Relaxed structures from a DFT study of an adlayer of CH3O on Si-terminated TiSi(210) (axes b < c < a)

They can include metastable forms and reference structures, such as a clean host or a free molecule. Learned potentials proposed many of the starting structures, and made any amorphous part.

A slab (C14H42O14Si32Ti32), relaxed in rev-vdW-DF2 with the first 36 atoms held:
134
Lattice="10.9641 0 0 -4.5495 8.8918 0 0 0 27.5" pbc="T T F"
Si -0.157 1.901 6
Si 4.657 3.206 6
Si -2.432 6.347 6
Si 2.382 7.652 6
Ti 2.087 3.151 6.142
Ti 6.984 4.295 6.142
Ti -0.188 7.597 6.142
Ti 4.709 8.741 6.142
Ti 1.447 0.019 6.636
Ti 6.344 1.162 6.636
Ti -0.828 4.465 6.636
Ti 4.069 5.608 6.636
Si 3.774 1.107 6.778
Si 8.588 2.413 6.778
Si 1.499 5.553 6.778
Si 6.313 6.859 6.778
Si 8.401 0.67 8.426
Si 2.251 1.975 8.426
Si 6.126 5.116 8.426
Si -0.024 6.421 8.426
Ti -0.319 1.92 8.568
Ti 4.578 3.064 8.568
Ti -2.594 6.366 8.568
Ti 2.303 7.51 8.568
Ti 7.73 3.234 9.062
Ti 1.663 4.377 9.062
Ti 5.455 7.68 9.062
Ti -0.612 8.823 9.062
Si 6.182 1.181 9.204
Si -0.907 4.322 9.204
Si 3.907 5.627 9.204
Si -3.182 8.768 9.204
Si -0.155 0.744 10.852
Si 3.72 3.885 10.852
Si -2.43 5.19 10.852
Si 1.445 8.331 10.852
Ti 8.24 0.662 11.043
Ti 2.157 1.834 11.022
Ti 5.97 5.119 11.013
Ti -0.117 6.281 11.06
Ti 5.35 2.046 11.466
Ti -0.758 3.157 11.455
Ti 3.05 6.464 11.456
Ti -2.966 7.623 11.495
Si -0.724 8.89 11.586
Si 7.671 3.084 11.673
Si 1.526 4.377 11.665
Si 5.403 7.509 11.681
Ti 10.678 0.551 13.304
Si 1.08 2.663 13.278
Si 6.145 3.903 13.318
Si -0.988 7.291 13.327
Ti 1.349 8.311 13.331
Si 3.826 8.274 13.335
Ti 3.651 3.66 13.391
Ti -2.361 4.963 13.467
Ti 2.834 0.76 13.789
Ti 0.545 5.194 13.805
Ti 7.881 2.112 14.103
Ti 5.519 6.505 14.197
O 2.281 2.6 14.726
O 3.667 5.526 14.745
O -1.026 6.075 14.731
O 7.528 6.37 14.728
O 6.122 1.084 14.824
Si -0.781 3.276 14.907
Si -3.431 8.198 14.921
O 9.77 1.53 14.965
Si 2.396 6.727 15.141
Si 4.739 2.079 15.198
H 8.408 4.716 15.615
O 3.841 0.668 15.81
H 6.678 4.84 15.835
C 7.587 5.427 15.808
H 7.565 0.138 15.892
H 4.995 4.479 15.913
C 3.961 4.78 15.949
O 1.435 5.436 15.862
C 6.554 0.473 16.048
O 7.663 2.742 15.954
H 3.303 3.929 15.971
H 4.929 8.67 16.001
H 1.144 1.64 16.123
C 1.81 2.504 16.064
C -0.935 6.552 16.064
O 5.486 6.754 16.096
H -0.036 7.167 16.125
C 9.666 0.832 16.226
H 1.337 8.519 16.204
H 1.299 3.419 16.318
H -1.793 7.174 16.279
O -0.775 3.481 16.645
O -3.31 8.264 16.643
H -0.353 0.932 16.742
H 2.641 2.336 16.742
H -0.897 5.702 16.746
O 3.024 7.162 16.703
H 8.869 1.282 16.811
O 5.031 2.603 16.799
H 3.768 5.388 16.82
H 7.777 5.93 16.753
H 6.483 1.163 16.883
C 3.831 0.373 17.209
C 7.558 3.183 17.262
C 1.308 5.367 17.285
H 6.656 3.773 17.431
H -1.148 8.287 17.395
H 0.539 4.655 17.52
C 5.544 6.672 17.468
H 4.838 0.393 17.632
H 8.396 3.821 17.563
H 0.998 6.324 17.714
H 3.241 1.094 17.776
H 2.247 5.057 17.763
H 4.94 5.844 17.882
H 6.564 6.513 17.856
H 5.16 7.585 17.944
H 7.516 2.335 17.989
C -0.561 3.025 17.965
C 2.798 7.72 17.962
C -3.448 8.717 17.961
H 1.474 0.852 18.09
H 0.484 2.704 18.125
C 4.616 2.989 18.076
H 1.75 8.018 18.146
H 3.416 8.624 18.117
H 3.525 3.147 18.161
H 9.749 2.194 18.261
H 6.477 8.716 18.314
H 5.095 3.938 18.372
H -2.873 8.065 18.647
H -0.763 3.85 18.676
H 4.907 2.23 18.828
H 3.066 6.995 18.754

A slab (C14H42O14Si32Ti32), relaxed in rev-vdW-DF2 with the first 36 atoms held:
134
Lattice="10.9641 0 0 -4.5495 8.8918 0 0 0 27.5" pbc="T T F"
Si -0.157 1.901 6
Si 4.657 3.206 6
Si -2.432 6.347 6
Si 2.382 7.652 6
Ti 2.087 3.151 6.142
Ti 6.984 4.295 6.142
Ti -0.188 7.597 6.142
Ti 4.709 8.741 6.142
Ti 1.447 0.019 6.636
Ti 6.344 1.162 6.636
Ti -0.828 4.465 6.636
Ti 4.069 5.608 6.636
Si 3.774 1.107 6.778
Si 8.588 2.413 6.778
Si 1.499 5.553 6.778
Si 6.313 6.859 6.778
Si 8.401 0.67 8.426
Si 2.251 1.975 8.426
Si 6.126 5.116 8.426
Si -0.024 6.421 8.426
Ti -0.319 1.92 8.568
Ti 4.578 3.064 8.568
Ti -2.594 6.366 8.568
Ti 2.303 7.51 8.568
Ti 7.73 3.234 9.062
Ti 1.663 4.377 9.062
Ti 5.455 7.68 9.062
Ti -0.612 8.823 9.062
Si 6.182 1.181 9.204
Si -0.907 4.322 9.204
Si 3.907 5.627 9.204
Si -3.182 8.768 9.204
Si -0.155 0.744 10.852
Si 3.72 3.885 10.852
Si -2.43 5.19 10.852
Si 1.445 8.331 10.852
Ti 8.246 0.661 11.039
Ti 2.165 1.835 11.008
Ti 5.971 5.114 11.03
Ti -0.128 6.281 11.063
Ti 3.052 6.468 11.447
Ti 5.342 2.047 11.456
Ti -0.758 3.158 11.454
Ti -2.981 7.615 11.508
Si -0.733 8.878 11.595
Si 7.673 3.081 11.694
Si 1.525 4.388 11.657
Si 5.396 7.508 11.703
Si 1.067 2.658 13.232
Ti -0.269 0.54 13.34
Ti 1.34 8.242 13.299
Ti 3.642 3.689 13.355
Si 6.158 3.905 13.358
Ti -2.422 5.026 13.441
Si -1.025 7.284 13.354
Si 3.837 8.306 13.353
Ti 2.837 0.787 13.787
Ti 0.516 5.163 13.813
Ti 7.951 2.091 14.136
Ti 5.572 6.553 14.255
O 6.105 1.125 14.624
O 2.223 2.669 14.68
O 3.724 5.53 14.693
O -1.019 6.074 14.796
O 7.522 6.28 14.935
Si -3.322 8.139 14.932
O 9.936 1.677 15.034
Si -0.953 3.473 15.029
Si 4.799 2.197 15.085
Si 2.356 6.583 15.091
H 7.469 0.053 15.708
O 3.867 0.839 15.749
C 6.435 0.359 15.784
H 5.108 4.532 15.811
O 1.503 5.226 15.834
H 1.203 8.395 15.78
H 3.43 3.939 15.935
C 4.07 4.809 15.887
C 1.759 2.426 16.004
O 7.717 2.508 16.027
H 1.53 1.368 16.105
H 8.438 4.834 16.095
C 7.553 5.462 16.141
C -0.844 6.607 16.101
O 5.401 6.892 16.135
H 0.008 7.291 16.072
H 5.766 8.875 16.115
H 0.872 3.021 16.178
H 6.696 4.791 16.164
C 9.864 0.949 16.287
H -1.729 7.152 16.407
H 8.829 0.786 16.569
O 2.867 7.137 16.636
H 6.252 0.93 16.68
H 2.52 2.706 16.734
O 5.221 2.691 16.666
O -3.257 8.263 16.687
O -0.895 3.744 16.763
H 3.899 5.423 16.753
H -0.651 5.796 16.786
H 7.59 6.109 17.016
C 3.836 0.561 17.149
H -0.592 1.529 17.061
C 1.509 5.047 17.252
H -1.166 8.486 17.326
C 7.649 2.51 17.4
H 1.063 4.096 17.516
C 5.329 6.925 17.508
H 4.839 0.56 17.582
H 3.257 1.307 17.696
H 2.521 5.068 17.663
H 0.946 5.842 17.747
H 6.939 1.77 17.819
H 7.311 3.482 17.797
H 8.606 2.267 17.873
C 4.831 3.169 17.919
H 4.656 6.157 17.939
C 2.442 7.644 17.868
H 1.35 7.792 17.936
H 4.941 7.89 17.876
H 1.436 0.969 18.031
H 3.744 3.34 18.017
H 6.303 6.753 17.994
C -3.416 8.802 17.973
C -1.156 4.109 18.104
H 5.333 4.126 18.144
H 2.923 8.616 18.076
H -2.173 4.495 18.253
H -4.449 8.758 18.335
H -0.474 4.894 18.456
H 5.118 2.453 18.712
H 2.73 6.96 18.688
H -2.79 8.239 18.693
H -1.015 3.244 18.778

A slab (C14H42O14Si32Ti32), relaxed in rev-vdW-DF2 with the first 36 atoms held:
134
Lattice="10.9641 0 0 -4.5495 8.8918 0 0 0 27.5" pbc="T T F"
Si -0.157 1.901 6
Si 4.657 3.206 6
Si -2.432 6.347 6
Si 2.382 7.652 6
Ti 2.087 3.151 6.142
Ti 6.984 4.295 6.142
Ti -0.188 7.597 6.142
Ti 4.709 8.741 6.142
Ti 1.447 0.019 6.636
Ti 6.344 1.162 6.636
Ti -0.828 4.465 6.636
Ti 4.069 5.608 6.636
Si 3.774 1.107 6.778
Si 8.588 2.413 6.778
Si 1.499 5.553 6.778
Si 6.313 6.859 6.778
Si 8.401 0.67 8.426
Si 2.251 1.975 8.426
Si 6.126 5.116 8.426
Si -0.024 6.421 8.426
Ti -0.319 1.92 8.568
Ti 4.578 3.064 8.568
Ti -2.594 6.366 8.568
Ti 2.303 7.51 8.568
Ti 7.73 3.234 9.062
Ti 1.663 4.377 9.062
Ti 5.455 7.68 9.062
Ti -0.612 8.823 9.062
Si 6.182 1.181 9.204
Si -0.907 4.322 9.204
Si 3.907 5.627 9.204
Si -3.182 8.768 9.204
Si -0.155 0.744 10.852
Si 3.72 3.885 10.852
Si -2.43 5.19 10.852
Si 1.445 8.331 10.852
Ti 8.25 0.661 11.037
Ti 2.175 1.821 11.031
Ti 5.976 5.107 11.037
Ti -0.1 6.267 11.031
Ti 5.327 2.026 11.464
Ti -0.762 3.157 11.454
Ti 3.052 6.472 11.464
Ti -3.037 7.603 11.454
Si 7.663 3.069 11.688
Si 1.535 4.394 11.659
Si 5.388 7.515 11.688
Si -0.74 8.839 11.659
Ti -0.215 0.566 13.34
Si 1.065 2.722 13.251
Ti -2.49 5.012 13.34
Si -1.21 7.168 13.251
Ti 3.679 3.677 13.362
Si 6.175 3.876 13.371
Ti 1.404 8.122 13.362
Si 3.901 8.322 13.371
Ti 2.839 0.874 13.778
Ti 0.564 5.32 13.779
Ti 8.027 2.095 14.167
Ti 5.752 6.541 14.168
O 6.179 1.07 14.683
O 2.258 2.742 14.671
O 3.905 5.515 14.684
O -0.017 7.189 14.671
Si -0.938 3.688 14.933
Si -3.213 8.134 14.932
O 10.017 1.832 14.979
O 7.742 6.278 14.978
Si 4.88 2.169 15.099
Si 2.606 6.615 15.099
H 7.578 0.075 15.794
O 3.922 0.852 15.791
H 5.303 4.521 15.796
O 1.647 5.298 15.791
C 6.541 0.368 15.883
C 4.266 4.814 15.884
H 10.553 0.163 16.034
C 1.814 2.487 16
O 7.822 2.527 16.046
H 3.613 3.953 15.953
H 8.277 4.607 16.032
C -0.46 6.933 16
O 5.547 6.973 16.046
H 1.338 8.399 15.952
H 1.629 1.422 16.105
H -0.645 5.868 16.105
C 10.014 1.083 16.22
H 0.904 3.047 16.177
C 7.74 5.528 16.219
H -1.371 7.493 16.178
H 9.003 0.809 16.506
H 6.728 5.255 16.506
H 6.381 0.995 16.745
O 5.338 2.684 16.674
H 2.575 2.798 16.719
O -0.83 3.86 16.683
H 4.106 5.441 16.745
O 3.064 7.131 16.674
H 0.301 7.244 16.719
O -3.105 8.306 16.683
H -0.493 1.691 17.002
H -2.766 6.136 17.001
C 3.905 0.649 17.212
C 1.63 5.095 17.212
C 7.815 2.542 17.424
C 5.54 6.988 17.424
H 1.112 4.178 17.454
H -1.163 8.624 17.454
H 4.916 0.588 17.622
H 2.641 5.034 17.622
H 3.394 1.464 17.727
H 1.119 5.911 17.727
H 7.402 3.485 17.815
H 5.128 7.931 17.815
H 7.19 1.746 17.875
H 8.812 2.406 17.861
C 4.978 3.198 17.92
C -1.068 4.433 17.948
H 4.916 6.192 17.876
H 6.538 6.851 17.861
C 2.703 7.644 17.92
C -3.342 8.878 17.948
H 1.581 1.019 18.022
H 3.897 3.398 18.03
H -0.695 5.466 18.022
H 1.622 7.845 18.03
H 5.503 4.148 18.122
H 3.228 8.595 18.122
H 0.149 0.023 18.222
H -2.127 4.47 18.221
H 5.258 2.491 18.725
H -0.551 3.836 18.724
H 2.983 6.938 18.725
H -2.824 8.282 18.724
